Relaxed structures: Pb2ZnO2Cl2

Sheets with different numbers of (001) layers were taken from layered Pb2ZnO2Cl2, stacked as in the bulk. Indices refer to the conventional cell of the ordered crystal (C2/m). Each sheet stands free in vacuum, and its atoms and in-plane lattice relaxed.

A sheet of Pb2ZnO2Cl2 (C2/m), 1 layer, relaxed in r2SCAN+rVV10 (VASP):
7
Lattice="6.0176 0.0346 0 -1.1911 3.5595 0 0 0 16.8134" pbc="T T F"
Cl -0.181 1.919 6.6
Pb 2.909 0.973 6.842
O 3.054 3.001 8.005
Zn 0 0 8.407
O 1.772 0.593 8.808
Pb 1.917 2.621 9.971
Cl 5.007 1.676 10.214

A sheet of Pb2ZnO2Cl2 (C2/m), 1 layer, relaxed in rev-vdW-DF2 (VASP):
7
Lattice="6.0105 -0.0001 0 -1.2106 3.6177 0 0 0 16.8134" pbc="T T F"
Cl -0.164 1.957 6.558
Pb 2.901 0.971 6.828
O 3.035 3.027 7.993
Zn 0 0 8.407
O 1.765 0.591 8.821
Pb 1.899 2.647 9.985
Cl 4.963 1.661 10.256

A sheet of Pb2ZnO2Cl2 (C2/m), 2 layers, relaxed in r2SCAN+rVV10 (VASP):
14
Lattice="6.0349 0.0326 0 -1.1959 3.5736 0 0 0 23.1975" pbc="T T F"
Cl -0.176 1.928 6.58
Pb 2.929 0.98 6.844
O 3.081 3.018 7.988
Zn 0.011 0.004 8.347
O 1.765 0.591 8.791
Pb 1.901 2.623 9.976
Cl 5.035 1.685 10.247
Cl 2.175 0.728 12.951
Pb 4.112 3.363 13.222
O -0.591 1.789 14.407
Zn 1.163 2.376 14.85
O 2.932 2.968 15.209
Pb 4.28 1.432 16.354
Cl 1.35 0.452 16.617

A sheet of Pb2ZnO2Cl2 (C2/m), 2 layers, relaxed in rev-vdW-DF2 (VASP):
14
Lattice="6.035 0.0013 0 -1.2147 3.6299 0 0 0 23.1975" pbc="T T F"
Cl -0.167 1.962 6.531
Pb 2.918 0.977 6.829
O 3.061 3.042 7.974
Zn 0.003 0.001 8.333
O 1.748 0.585 8.797
Pb 1.869 2.643 9.989
Cl 4.991 1.67 10.298
Cl 2.206 0.738 12.9
Pb 4.114 3.395 13.208
O -0.586 1.822 14.401
Zn 1.158 2.406 14.865
O 2.922 2.996 15.223
Pb 4.279 1.432 16.369
Cl 1.329 0.445 16.666
